Relaxed structures from a DFT study of an N vacancy near the interface of Si4O5N2 on Si(001)

They can include metastable forms and reference structures, such as a clean host or a free molecule. Learned potentials proposed many of the starting structures, and made any amorphous part.

A periodic cell (H6N21O54Si154, net moment 1 μB), relaxed in r2SCAN:
235
Lattice="11.5491 0 0 0 11.5491 0 -0.5436 -0.5228 28.8671" pbc="T T T"
O 10.924 7.33 0.143
O 3.31 11.326 0.32
O 0.408 11.356 0.295
Si 9.312 3.849 0.529
Si 10.313 11.424 0.493
O 5.144 6.036 0.578
Si 4.574 7.551 0.634
Si 4.953 11.265 0.618
Si 2.185 3.575 0.663
Si 5.18 3.291 0.828
Si 9.486 7.468 0.998
Si 2.277 7.595 1.008
Si 1.855 11.357 1.119
Si 9.571 1.799 1.794
O 5.574 8.085 1.807
Si 5.476 5.248 2.022
Si 1.802 5.537 2.028
Si 9.565 9.591 1.962
Si 5.488 1.465 2.132
Si 1.843 1.832 2.232
Si 9.411 5.519 2.197
Si 5.548 9.67 2.273
Si 1.825 9.427 2.374
Si 7.592 1.722 3.251
Si 11.357 1.858 3.406
Si 7.412 5.6 3.387
Si 11.414 5.561 3.427
Si 7.625 9.652 3.384
Si 3.662 5.565 3.503
Si 11.348 9.456 3.514
Si 3.702 1.723 3.631
Si 3.701 9.563 3.729
Si 7.505 3.651 4.721
Si 7.51 7.601 4.689
Si 7.59 -0.066 4.811
Si 11.362 7.498 4.811
Si 11.369 11.447 4.781
Si 3.707 3.687 4.911
Si 11.384 3.7 4.855
Si 3.707 7.513 4.872
Si 3.649 11.442 5.047
Si 9.412 7.525 6.132
Si 9.483 -0.113 6.188
Si 1.752 3.678 6.233
Si 5.654 3.668 6.209
Si 9.419 3.695 6.157
Si 1.742 7.529 6.185
Si 5.653 7.548 6.175
Si 5.666 11.421 6.217
Si 1.674 11.428 6.251
Si 5.656 5.621 7.548
Si 9.421 5.622 7.538
Si 1.713 9.468 7.535
Si 5.626 9.472 7.546
Si 9.449 9.47 7.506
Si 1.731 1.774 7.61
Si 5.635 1.761 7.589
Si 9.461 1.786 7.565
Si 1.748 5.621 7.576
Si 3.687 1.743 8.918
Si 7.546 1.747 8.941
Si 3.704 5.625 8.911
Si 11.356 5.621 8.925
Si 3.656 9.483 8.867
Si 7.545 9.476 8.907
Si 11.36 9.474 8.903
Si 11.37 1.77 8.955
Si 7.537 5.619 8.95
Si -0.173 -0.172 10.311
Si 3.666 -0.182 10.281
Si 7.531 -0.175 10.317
Si -0.172 3.684 10.294
Si 3.692 3.669 10.255
Si 7.53 3.667 10.276
Si -0.173 7.575 10.274
Si 3.663 7.585 10.255
Si 7.536 7.571 10.283
Si 9.442 3.63 11.625
Si 1.778 3.651 11.628
Si 5.603 3.659 11.626
Si 5.586 7.643 11.612
Si 9.466 7.592 11.636
Si 1.767 -0.186 11.683
Si 5.573 -0.184 11.66
Si 9.458 -0.171 11.686
Si 1.747 7.546 11.657
Si 5.556 5.669 12.838
Si 9.497 5.599 12.853
Si 1.75 1.747 13.045
Si 5.561 1.729 13.018
Si 1.762 5.572 12.968
Si 9.432 1.742 13.063
Si 1.797 9.448 13.082
Si 5.616 9.505 13.118
Si 9.451 9.48 13.085
Si 7.528 5.751 14.046
Si -0.201 5.427 14.272
Si 3.718 5.634 14.295
Si -0.178 1.702 14.42
Si 7.464 1.705 14.399
Si 3.668 1.768 14.436
Si -0.153 9.413 14.417
Si 3.705 9.437 14.528
Si 7.556 9.604 14.527
Si 7.319 3.844 15.302
Si -0.101 7.358 15.56
Si 7.557 7.522 15.596
Si 3.626 3.76 15.731
Si -0.193 -0.218 15.8
Si 3.682 -0.135 15.839
Si -0.278 3.574 15.843
Si 3.764 7.439 15.848
Si 7.575 -0.04 16.08
Si 9.043 3.821 16.779
Si 5.607 4.442 16.811
Si 9.513 7.038 16.794
Si 1.739 6.733 16.867
Si 1.717 4.293 17.031
Si 5.811 6.799 16.966
Si 1.704 0.107 17.098
H 1.72 1.61 17.147
Si 5.508 -0.087 17.341
Si 9.657 -0.012 17.445
N 9.299 5.387 17.441
O 8.241 2.736 17.804
O 5.193 10.071 18.229
O 9.529 10.197 18.347
O 5.979 3.922 18.356
O 1.578 7.402 18.367
N 9.836 7.583 18.425
O 10.168 1.123 18.548
N 5.595 1.292 18.468
O 6.356 7.049 18.508
Si 6.836 2.572 18.631
O 1.995 3.809 18.591
Si 9.728 5.963 18.976
Si 9.56 8.955 19.377
Si 1.7 -0.015 19.487
O 11.122 5.34 19.517
Si 4.335 9.926 19.634
N 3.453 -0.126 19.715
Si 2.527 7.263 19.68
Si 4.478 1.28 19.831
O 3.231 8.741 19.82
N 0.963 1.586 19.908
Si 7.226 7.129 19.883
Si 10.79 1.397 20.044
Si 1.901 3.036 20.027
O 7.313 2.342 20.148
N 8.492 5.919 20.137
N 7.978 8.703 20.056
O 10.782 9.154 20.491
N 3.461 2.525 20.57
O 7.543 -0.266 20.796
O 5.464 9.665 20.768
O 10.036 2.567 20.883
Si 0.399 5.512 20.911
O 1.496 6.742 20.86
H 6.21 6.971 20.925
O 10.569 0.083 20.973
Si 0.139 10.441 21.003
O 1.233 4.11 21.088
Si 7.07 9.759 21.053
Si 6.987 1.191 21.266
N 5.308 1.118 21.387
Si 8.968 5.631 21.756
H 2.798 0.623 22.139
Si 3.837 1.653 22.1
N 10.698 5.803 22.066
Si 9.178 2.692 22.281
O 8.519 4.166 22.269
O 7.937 1.657 22.489
O 0.789 10.432 22.511
O 8.1 6.72 22.575
O 7.326 9.295 22.601
Si 7.229 7.846 23.324
O 5.644 7.449 23.364
O 10.139 2.483 23.553
O 3.948 2.102 23.666
Si 10.936 6.151 23.736
H 1.2 4.683 23.761
O 10.779 7.745 24.041
Si 1.071 10.91 24.07
N 0.848 5.46 24.307
O 3.235 8.109 24.309
O 2.553 -0.042 24.393
H 7.066 4.402 24.353
O 0.054 0.549 24.475
O 9.63 5.539 24.495
Si 4.71 7.536 24.683
Si 3.601 1.083 24.93
Si 10.523 1.673 24.895
N 7.826 7.777 24.93
N 0.88 9.499 25.028
N 7.096 4.977 25.184
Si 8.367 6.112 25.333
Si 10.908 8.773 25.297
O 4.945 0.329 25.424
O 4.595 6.058 25.381
O 9.793 9.932 25.406
Si 2.191 8.523 25.499
O 9.263 0.938 25.604
N 5.371 8.655 25.814
O -0.446 2.768 25.93
Si 1.342 5.567 25.957
Si 7.053 8.864 26.042
N 7.284 10.585 26.025
O 3.03 1.976 26.151
Si 5.723 5.174 26.18
O 1.799 7.102 26.181
Si 8.92 11.033 26.232
O 2.472 4.497 26.405
O 2.938 9.406 26.62
Si 5.948 -0.046 26.66
O 10.892 7.933 26.679
N 5.09 3.7 26.806
Si 3.397 3.315 27.026
N -0.01 5.267 26.994
N 8.859 6.194 26.954
Si 4.431 9.136 27.155
O 6.511 1.327 27.32
Si -0.394 3.614 27.307
O 6.285 6.069 27.426
Si 10.458 6.54 27.407
O 7.438 8.415 27.563
O 9.245 11.01 27.825
Si 6.068 2.777 27.94
N 5.09 10.568 27.867
Si 7.618 6.83 27.96
O 0.693 2.861 28.224
O 9.83 3.54 28.196
O 4.345 7.92 28.203
O 7.395 3.494 28.521
H 1.218 7.307 28.516
N 3.175 3.004 28.736

A periodic cell (H6N21O54Si154, net moment 1 μB), relaxed in r2SCAN:
235
Lattice="11.5491 0 0 0 11.5491 0 -0.5436 -0.5228 28.8671" pbc="T T T"
O 10.924 7.323 0.135
O 3.306 11.327 0.319
O 0.406 11.359 0.298
Si 9.313 3.843 0.519
Si 10.311 11.421 0.496
O 5.141 6.037 0.579
Si 4.572 7.552 0.636
Si 4.95 11.264 0.617
Si 2.184 3.577 0.669
Si 5.175 3.29 0.827
Si 9.487 7.465 0.992
Si 2.275 7.598 1.009
Si 1.852 11.36 1.121
Si 9.569 1.799 1.794
O 5.568 8.085 1.812
Si 5.474 5.248 2.022
Si 1.802 5.542 2.032
Si 9.564 9.588 1.962
Si 5.484 1.465 2.133
Si 1.842 1.834 2.237
Si 9.413 5.516 2.19
Si 5.544 9.672 2.275
Si 1.822 9.431 2.377
Si 7.589 1.726 3.252
Si 11.353 1.862 3.408
Si 7.413 5.601 3.384
Si 11.411 5.565 3.429
Si 7.623 9.655 3.385
Si 3.662 5.57 3.506
Si 11.345 9.46 3.517
Si 3.7 1.726 3.635
Si 3.698 9.569 3.732
Si 7.502 3.656 4.722
Si 7.507 7.604 4.689
Si 7.586 -0.062 4.812
Si 11.356 7.503 4.814
Si 11.363 11.453 4.785
Si 3.703 3.692 4.914
Si 11.379 3.705 4.858
Si 3.703 7.519 4.875
Si 3.644 11.447 5.052
Si 9.406 7.534 6.136
Si 9.475 -0.104 6.194
Si 1.747 3.685 6.236
Si 5.649 3.676 6.211
Si 9.414 3.703 6.161
Si 1.737 7.536 6.187
Si 5.65 7.555 6.177
Si 5.662 11.428 6.221
Si 1.668 -0.113 6.254
Si 9.414 5.631 7.542
Si 1.706 9.476 7.538
Si 9.44 9.479 7.512
Si 1.724 1.783 7.614
Si 5.629 1.77 7.593
Si 9.451 1.796 7.573
Si 1.742 5.63 7.579
Si 5.65 5.629 7.551
Si 5.621 9.48 7.55
Si 3.68 1.754 8.922
Si 3.697 5.636 8.914
Si 11.349 5.633 8.927
Si 3.648 9.493 8.87
Si 7.536 9.489 8.917
Si 11.352 9.485 8.907
Si 7.535 1.762 8.951
Si 11.363 1.781 8.961
Si 7.529 5.631 8.955
Si -0.181 -0.16 10.316
Si 3.656 -0.171 10.284
Si 7.519 -0.16 10.328
Si -0.181 3.698 10.299
Si 3.682 3.681 10.258
Si 7.516 3.685 10.288
Si -0.182 7.586 10.277
Si 3.655 7.596 10.259
Si 7.526 7.582 10.29
Si 9.433 3.647 11.629
Si 1.77 3.667 11.634
Si 5.586 3.684 11.639
Si 9.457 7.604 11.64
Si 5.574 7.658 11.619
Si 1.759 -0.172 11.689
Si 5.557 -0.166 11.67
Si 9.45 -0.154 11.693
Si 1.739 7.56 11.661
Si 9.484 5.613 12.862
Si 5.528 5.693 12.86
Si 5.543 1.752 13.025
Si 1.75 5.588 12.973
Si 1.741 1.763 13.051
Si 9.427 1.762 13.068
Si 1.789 9.461 13.089
Si 5.602 9.519 13.125
Si 9.44 9.493 13.086
Si 7.511 5.764 14.051
Si -0.21 5.438 14.277
Si 3.685 5.678 14.327
Si -0.183 1.724 14.431
Si 7.454 1.72 14.393
Si 3.651 1.808 14.449
Si -0.165 9.422 14.417
Si 3.694 9.455 14.543
Si 7.546 9.617 14.526
Si 7.304 3.853 15.303
Si -0.119 7.368 15.56
Si 7.531 7.535 15.596
Si -0.202 -0.209 15.798
Si 3.688 -0.107 15.836
Si 3.595 3.805 15.755
Si -0.279 3.598 15.863
Si 3.727 7.476 15.905
Si 7.577 -0.021 16.07
Si 9.032 3.82 16.775
Si 5.597 4.453 16.817
Si 9.486 7.039 16.781
Si 1.684 6.838 16.964
Si 5.79 6.812 16.973
Si 1.704 0.132 17.076
H 1.704 1.634 17.134
Si 1.697 4.363 17.084
Si 5.521 -0.07 17.332
Si 9.652 -0.01 17.445
N 9.277 5.389 17.43
O 8.238 2.736 17.806
O 5.238 10.08 18.213
O 9.499 10.194 18.336
O 5.977 3.93 18.359
O 1.398 7.646 18.378
N 9.8 7.582 18.411
N 5.596 1.298 18.47
O 6.335 7.038 18.515
O 10.171 1.111 18.555
Si 6.834 2.579 18.637
O 2.005 3.809 18.609
Si 9.706 5.963 18.965
Si 9.512 8.948 19.361
Si 1.718 -0.003 19.454
O 11.11 5.346 19.499
Si 4.368 9.906 19.603
N 3.465 -0.154 19.697
O 3.378 8.612 19.714
Si 4.483 1.262 19.832
N 0.976 1.578 19.906
Si 7.202 7.117 19.889
Si 1.842 8.044 19.878
Si 1.906 3.031 20.038
N 7.945 8.695 20.05
Si 10.808 1.35 20.053
N 8.479 5.914 20.134
O 7.312 2.343 20.154
O 10.724 9.112 20.486
N 3.464 2.506 20.576
O 7.558 -0.27 20.8
O 1.513 6.721 20.8
O 5.465 9.681 20.773
O 10.634 0.011 20.946
O 10.046 2.507 20.901
Si 0.398 5.51 20.889
H 6.194 6.952 20.935
Si 0.2 10.342 20.959
O 1.229 4.111 21.09
Si 7.068 9.76 21.058
Si 6.993 1.185 21.268
N 5.314 1.101 21.386
Si 8.969 5.624 21.748
H 2.814 0.592 22.135
Si 3.842 1.631 22.102
N 10.7 5.803 22.051
Si 9.182 2.675 22.288
O 8.534 4.153 22.254
O 7.932 1.651 22.499
O 0.833 10.39 22.485
O 8.098 6.708 22.572
O 7.329 9.289 22.603
Si 7.229 7.838 23.321
O 5.644 7.444 23.362
O 10.135 2.482 23.567
O 3.945 2.087 23.666
H 1.207 4.687 23.746
Si 10.934 6.145 23.724
O 10.774 7.739 24.028
Si 1.078 10.887 24.044
N 0.846 5.455 24.298
O 3.235 8.101 24.307
O 2.553 -0.055 24.392
O 0.049 0.524 24.433
H 7.062 4.393 24.35
O 9.629 5.533 24.486
Si 4.71 7.53 24.681
Si 3.599 1.069 24.931
Si 10.536 1.652 24.891
N 7.825 7.769 24.927
N 0.879 9.486 25.018
N 7.094 4.969 25.18
Si 8.366 6.104 25.328
Si 10.908 8.762 25.288
O 4.946 0.319 25.423
O 4.594 6.052 25.38
O 9.792 9.918 25.409
Si 2.189 8.511 25.497
O 9.278 0.924 25.608
N 5.37 8.65 25.812
O -0.415 2.736 25.929
Si 1.339 5.556 25.95
Si 7.052 8.857 26.039
N 7.285 10.579 26.025
O 3.031 1.963 26.153
Si 5.721 5.167 26.178
O 1.801 7.088 26.179
Si 8.923 11.022 26.235
O 2.468 4.483 26.394
O 2.935 9.395 26.62
Si 5.948 -0.052 26.66
O 10.896 7.915 26.667
N 5.087 3.693 26.803
N 8.858 6.184 26.949
Si 3.394 3.306 27.023
N -0.014 5.251 26.985
Si 4.429 9.131 27.153
O 6.51 1.323 27.32
Si -0.394 3.596 27.3
O 6.284 6.061 27.424
Si 10.457 6.526 27.399
O 7.438 8.408 27.56
O 9.242 11 27.828
Si 6.064 2.772 27.939
N 5.087 10.564 27.866
Si 7.618 6.823 27.955
O 0.683 2.857 28.24
O 9.815 3.517 28.167
O 4.348 7.917 28.204
O 7.387 3.492 28.526
H 1.214 7.309 28.518
N 3.17 3.004 28.734

A periodic cell (H6N21O54Si154, charge +1), relaxed in r2SCAN:
235
Lattice="11.5491 0 0 0 11.5491 0 -0.5436 -0.5228 28.8671" pbc="T T T"
O 10.914 7.322 0.137
O 0.387 11.348 0.292
O 3.285 11.306 0.299
Si 9.295 3.825 0.542
Si 10.293 11.393 0.514
O 5.121 6.02 0.57
Si 4.554 7.537 0.622
Si 4.928 11.242 0.598
Si 2.197 3.561 0.689
Si 5.185 3.273 0.829
Si 9.474 7.453 0.994
Si 2.264 7.588 1.019
Si 1.837 11.347 1.114
Si 9.563 1.781 1.804
O 5.583 8.084 1.762
Si 5.466 5.241 2.017
Si 1.798 5.531 2.039
Si 9.553 9.572 1.978
Si 5.479 1.442 2.125
Si 1.84 1.816 2.243
Si 9.39 5.509 2.2
Si 5.538 9.66 2.256
Si 1.813 9.424 2.38
Si 7.581 1.718 3.254
Si 11.352 1.854 3.412
Si 7.395 5.605 3.391
Si 11.401 5.558 3.427
Si 7.608 9.653 3.389
Si 3.66 5.566 3.508
Si 11.341 9.454 3.526
Si 3.702 1.715 3.635
Si 3.698 9.562 3.724
Si 7.496 3.654 4.721
Si 7.5 7.607 4.696
Si 7.583 -0.063 4.818
Si 11.357 7.497 4.817
Si 11.365 11.45 4.791
Si 3.705 3.686 4.911
Si 11.379 3.702 4.857
Si 3.705 7.517 4.875
Si 3.651 11.438 5.052
Si 9.406 7.539 6.136
Si 9.477 -0.099 6.197
Si 1.75 3.689 6.233
Si 5.649 3.68 6.212
Si 9.413 3.707 6.157
Si 1.74 7.54 6.188
Si 5.647 7.563 6.186
Si 5.664 11.434 6.229
Si 1.675 -0.11 6.257
Si 9.421 5.636 7.538
Si 1.714 9.481 7.541
Si 9.447 9.486 7.512
Si 1.732 1.791 7.615
Si 5.633 1.781 7.598
Si 9.456 1.806 7.572
Si 1.75 5.635 7.578
Si 5.653 5.634 7.551
Si 5.628 9.489 7.559
Si 3.687 1.775 8.929
Si 3.703 5.646 8.916
Si 7.538 5.643 8.949
Si 11.357 5.644 8.924
Si 3.656 9.508 8.878
Si 7.548 9.504 8.92
Si 11.361 9.497 8.908
Si 7.544 1.782 8.953
Si 11.37 1.797 8.96
Si -0.17 -0.144 10.313
Si 3.669 -0.148 10.287
Si 7.534 -0.138 10.325
Si -0.17 3.715 10.3
Si 3.692 3.702 10.273
Si 7.531 3.707 10.29
Si -0.168 7.598 10.276
Si 3.67 7.606 10.26
Si 7.544 7.592 10.284
Si 1.774 3.692 11.646
Si 5.606 3.721 11.645
Si 9.447 3.679 11.636
Si 9.472 7.615 11.639
Si 5.598 7.673 11.612
Si 1.769 -0.145 11.688
Si 5.575 -0.135 11.667
Si 9.465 -0.126 11.691
Si 1.754 7.574 11.658
Si 9.506 5.639 12.885
Si 5.563 5.728 12.88
Si 5.569 1.788 13.02
Si 1.764 5.615 12.989
Si 1.746 1.785 13.061
Si 9.447 1.793 13.069
Si 1.815 9.484 13.072
Si 5.63 9.54 13.104
Si 9.448 9.514 13.069
Si 7.542 5.802 14.088
Si -0.189 5.481 14.313
Si 3.707 5.713 14.329
Si 3.674 1.849 14.434
Si 7.48 1.762 14.392
Si -0.148 9.443 14.377
Si -0.178 1.773 14.455
Si 3.73 9.472 14.514
Si 7.561 9.634 14.519
Si 7.35 3.882 15.332
Si -0.109 7.434 15.576
Si 7.554 7.581 15.642
Si -0.22 -0.209 15.766
Si 3.758 -0.085 15.787
Si 3.633 3.839 15.755
Si -0.233 3.649 15.913
Si 3.746 7.519 15.901
Si 7.594 0.005 16.047
Si 9.08 3.891 16.806
Si 5.632 4.455 16.834
Si 9.522 7.14 16.841
Si 1.739 0.176 16.929
H 1.749 1.683 16.973
Si 5.787 6.813 16.968
Si 1.698 6.948 16.972
Si 1.77 4.495 17.086
Si 5.56 -0.036 17.324
Si 9.643 -0.046 17.426
N 9.318 5.475 17.445
O 8.315 2.802 17.868
O 5.266 10.132 18.226
O 6.021 3.939 18.387
O 1.396 7.732 18.411
O 9.422 10.225 18.399
O 10.22 1.067 18.542
N 5.632 1.321 18.476
O 6.278 6.985 18.532
N 9.862 7.656 18.509
O 2.204 4.114 18.648
Si 6.893 2.597 18.66
Si 9.738 6.013 18.989
Si 1.801 0.27 19.249
Si 9.396 8.995 19.447
O 11.119 5.331 19.523
N 1.113 1.846 19.635
O 3.495 8.546 19.598
Si 4.368 9.917 19.58
N 3.436 -0.114 19.68
Si 4.527 1.296 19.831
Si 11.073 1.284 19.89
Si 7.15 7.068 19.893
Si 1.993 7.971 19.887
Si 2.052 3.225 19.993
N 7.812 8.673 20.019
N 8.484 5.927 20.125
O 0.312 -0.254 20.208
O 7.375 2.274 20.169
N 3.546 2.577 20.568
O 1.636 6.626 20.735
O 1.388 9.158 20.806
O 10.323 9.347 20.796
O 5.395 9.745 20.819
O 7.57 -0.327 20.884
Si 0.44 5.517 20.893
H 6.164 6.864 20.955
O 10.21 1.86 21.109
O 1.26 4.116 21.127
Si 7.001 9.716 21.091
Si 6.999 1.143 21.295
N 5.315 1.088 21.391
Si 0.156 10.028 21.388
Si 9.017 5.569 21.708
O 8.786 3.997 21.992
N 10.738 5.848 22.04
H 2.758 0.677 22.073
Si 3.848 1.664 22.091
Si 9.255 2.497 22.307
O 7.912 1.614 22.547
O 8.055 6.529 22.593
O 7.298 9.165 22.596
O 5.616 7.336 23.345
Si 7.203 7.71 23.309
O 3.933 2.069 23.662
O 10.095 2.471 23.661
H 1.265 4.734 23.718
Si 10.925 6.115 23.732
O 10.717 7.709 24.03
Si 0.987 10.886 24.032
O 2.478 -0.054 24.315
N 0.837 5.437 24.307
O 3.217 8.036 24.263
H 7.07 4.276 24.406
O -0.027 0.498 24.477
O 9.621 5.466 24.465
Si 4.689 7.461 24.667
Si 3.557 1.038 24.912
N 7.802 7.696 24.911
N 0.852 9.437 24.929
Si 10.483 1.638 24.983
N 7.091 4.906 25.195
Si 8.363 6.042 25.328
Si 10.869 8.733 25.285
O 4.886 0.252 25.39
O 4.58 5.994 25.382
Si 2.179 8.476 25.446
O 9.772 9.902 25.412
O 9.228 0.897 25.676
N 5.341 8.599 25.782
O -0.444 2.712 25.996
Si 1.339 5.535 25.959
Si 7.022 8.803 26.011
N 7.249 10.531 25.997
O 2.999 1.93 26.138
Si 5.712 5.118 26.186
O 1.797 7.074 26.168
Si 8.877 10.976 26.264
O 2.461 4.454 26.394
O 2.912 9.397 26.544
Si 5.906 -0.101 26.63
O 10.899 7.904 26.666
N 5.074 3.645 26.796
N 8.864 6.159 26.942
Si 3.381 3.269 27.025
N -0.01 5.245 26.993
Si 4.392 9.097 27.12
O 6.466 1.274 27.281
Si -0.389 3.6 27.35
O 6.282 6.021 27.421
Si 10.456 6.515 27.408
O 7.418 8.37 27.531
N 5.053 10.521 27.839
Si 6.059 2.723 27.929
Si 7.614 6.793 27.948
O 9.193 10.928 27.851
O 9.842 3.562 28.243
O 4.279 7.879 28.159
O 0.699 2.846 28.254
O 7.407 3.423 28.48
H 1.206 7.297 28.525
N 3.175 2.973 28.736

A periodic cell (H6N21O54Si154, charge +1), relaxed in r2SCAN:
235
Lattice="11.5491 0 0 0 11.5491 0 -0.5436 -0.5228 28.8671" pbc="T T T"
O 10.924 7.334 0.149
O 3.31 11.323 0.318
O 0.409 11.355 0.294
Si 9.311 3.846 0.53
Si 10.316 11.422 0.495
O 5.144 6.034 0.576
Si 4.574 7.549 0.635
Si 4.952 11.265 0.622
Si 2.184 3.571 0.67
Si 5.179 3.288 0.833
Si 9.485 7.468 1.007
Si 2.278 7.592 1.01
Si 1.855 11.355 1.119
Si 9.57 1.797 1.794
O 5.579 8.084 1.802
Si 5.477 5.248 2.021
Si 1.802 5.536 2.03
Si 9.565 9.593 1.965
Si 5.489 1.462 2.136
Si 1.843 1.828 2.235
Si 9.413 5.516 2.2
Si 5.549 9.668 2.273
Si 1.825 9.425 2.374
Si 7.594 1.72 3.252
Si 11.356 1.856 3.406
Si 7.412 5.598 3.387
Si 11.415 5.559 3.429
Si 7.625 9.652 3.385
Si 3.664 5.564 3.503
Si 11.349 9.455 3.515
Si 3.702 1.721 3.633
Si 3.702 9.56 3.727
Si 7.507 3.649 4.72
Si 7.511 7.6 4.688
Si 7.591 -0.067 4.812
Si 11.363 7.496 4.811
Si 11.37 11.446 4.781
Si 3.708 3.686 4.91
Si 11.385 3.699 4.855
Si 3.708 7.512 4.87
Si 3.65 11.439 5.046
Si 9.412 7.524 6.13
Si 1.754 3.676 6.231
Si 5.655 3.667 6.206
Si 9.42 3.694 6.156
Si 1.743 7.527 6.183
Si 5.654 7.547 6.173
Si 1.675 11.427 6.249
Si 5.667 11.419 6.215
Si 9.483 11.435 6.188
Si 5.658 5.62 7.544
Si 9.422 5.621 7.535
Si 1.714 9.466 7.532
Si 5.628 9.471 7.543
Si 9.45 9.469 7.504
Si 1.734 1.773 7.607
Si 5.636 1.76 7.585
Si 9.462 1.785 7.564
Si 1.75 5.62 7.574
Si 3.69 1.742 8.914
Si 7.546 1.747 8.938
Si 3.707 5.624 8.907
Si 7.538 5.618 8.947
Si 11.357 5.62 8.92
Si 3.657 9.482 8.863
Si 7.546 9.476 8.905
Si 11.361 9.473 8.899
Si 11.372 1.769 8.951
Si 3.696 3.668 10.249
Si 3.666 7.584 10.25
Si -0.171 -0.172 10.306
Si 3.669 -0.182 10.275
Si 7.532 -0.175 10.313
Si -0.171 3.683 10.289
Si 7.529 3.667 10.273
Si -0.172 7.574 10.268
Si 7.537 7.57 10.279
Si 9.442 3.627 11.618
Si 1.782 3.65 11.62
Si 5.604 3.66 11.624
Si 1.75 7.545 11.649
Si 5.587 7.643 11.608
Si 9.468 7.591 11.63
Si 1.77 -0.184 11.675
Si 5.575 -0.183 11.655
Si 9.46 -0.169 11.68
Si 9.494 5.596 12.843
Si 5.557 5.672 12.837
Si 1.754 1.748 13.037
Si 5.565 1.729 13.014
Si 1.765 5.571 12.958
Si 9.433 1.742 13.059
Si 1.801 9.449 13.071
Si 5.621 9.505 13.112
Si 9.451 9.481 13.075
Si 7.53 5.748 14.044
Si -0.201 5.416 14.256
Si 3.716 5.635 14.294
Si -0.174 1.704 14.411
Si 7.466 1.702 14.396
Si 3.67 1.775 14.428
Si -0.15 9.421 14.402
Si 3.707 9.444 14.517
Si 7.561 9.602 14.521
Si 7.321 3.84 15.3
Si -0.108 7.358 15.527
Si 7.568 7.521 15.591
Si 3.632 3.762 15.733
Si -0.193 -0.215 15.793
Si 3.689 -0.13 15.828
Si -0.28 3.572 15.839
Si 3.786 7.452 15.847
Si 7.581 -0.047 16.076
Si 9.044 3.815 16.776
Si 5.614 4.439 16.813
Si 1.745 6.72 16.791
Si 9.524 7.028 16.786
Si 1.717 4.282 17.029
Si 5.831 6.795 16.967
Si 1.709 0.122 17.081
H 1.724 1.625 17.155
Si 5.512 -0.086 17.326
Si 9.663 -0.012 17.438
N 9.308 5.381 17.444
O 8.245 2.736 17.81
O 5.183 10.061 18.223
O 1.541 7.438 18.324
O 5.976 3.916 18.362
N 9.862 7.575 18.422
O 9.568 10.202 18.359
O 10.172 1.131 18.54
N 5.597 1.283 18.47
O 6.354 7.055 18.52
Si 6.84 2.568 18.632
O 1.999 3.838 18.607
Si 9.729 5.958 18.974
Si 9.585 8.948 19.367
Si 1.708 0.006 19.467
O 11.141 5.357 19.522
Si 4.37 9.955 19.639
N 3.456 -0.137 19.726
Si 4.489 1.281 19.834
Si 2.08 7.673 19.753
N 0.963 1.592 19.911
Si 7.241 7.131 19.887
O 3.262 8.699 19.877
Si 10.785 1.397 20.035
Si 1.914 3.035 20.026
N 8.501 5.916 20.14
N 8.011 8.702 20.062
O 7.314 2.336 20.151
O 10.874 9.122 20.452
N 3.467 2.52 20.569
O 7.543 -0.271 20.792
O 5.479 9.639 20.762
O 10.564 0.063 20.943
O 10.044 2.561 20.891
Si 0.362 5.464 20.941
O 1.499 6.743 20.883
H 6.227 6.983 20.931
Si 0.155 10.454 21.008
O 1.259 4.12 21.1
Si 7.094 9.752 21.061
Si 6.991 1.186 21.27
N 5.311 1.107 21.387
Si 8.954 5.627 21.767
H 2.8 0.619 22.134
Si 3.842 1.645 22.11
N 10.691 5.796 22.081
Si 9.179 2.687 22.291
O 8.513 4.158 22.265
O 7.944 1.645 22.491
O 0.804 10.437 22.507
O 8.094 6.725 22.569
O 7.334 9.292 22.605
Si 7.226 7.845 23.338
O 5.641 7.454 23.363
O 10.143 2.489 23.558
O 3.952 2.099 23.667
H 1.07 4.566 23.85
Si 10.929 6.143 23.763
O 10.79 7.738 24.044
Si 1.075 10.915 24.082
N 0.845 5.441 24.308
O 3.236 8.112 24.301
O 2.557 -0.037 24.391
H 7.065 4.385 24.37
O 0.052 0.554 24.46
O 9.611 5.533 24.49
Si 4.709 7.537 24.689
Si 3.605 1.084 24.941
Si 10.525 1.675 24.904
N 7.826 7.774 24.936
N 0.879 9.499 25.022
N 7.087 4.977 25.188
Si 8.357 6.107 25.348
Si 10.908 8.773 25.303
O 4.949 0.329 25.425
O 4.59 6.058 25.381
O 9.793 9.932 25.399
Si 2.192 8.524 25.495
O 9.266 0.936 25.604
N 5.37 8.655 25.815
O -0.436 2.772 25.928
Si 1.339 5.563 25.966
N 7.285 10.584 26.025
Si 7.05 8.864 26.051
O 3.026 1.979 26.152
Si 5.715 5.173 26.188
O 1.789 7.101 26.16
Si 8.92 11.031 26.236
O 2.47 4.496 26.41
O 2.937 9.406 26.615
Si 5.949 -0.046 26.666
O 10.89 7.93 26.68
N 5.086 3.698 26.81
Si 3.394 3.314 27.036
N -0.012 5.266 27.001
N 8.858 6.192 26.962
Si 4.428 9.136 27.159
O 6.512 1.329 27.32
Si -0.394 3.611 27.316
O 6.283 6.074 27.425
Si 10.457 6.539 27.416
O 7.438 8.415 27.569
O 9.249 11.006 27.824
Si 6.067 2.776 27.946
N 5.089 10.567 27.868
Si 7.615 6.829 27.971
O 0.694 2.857 28.228
O 9.824 3.53 28.19
O 4.338 7.917 28.199
O 7.393 3.498 28.523
H 1.221 7.302 28.516
N 3.173 3 28.741
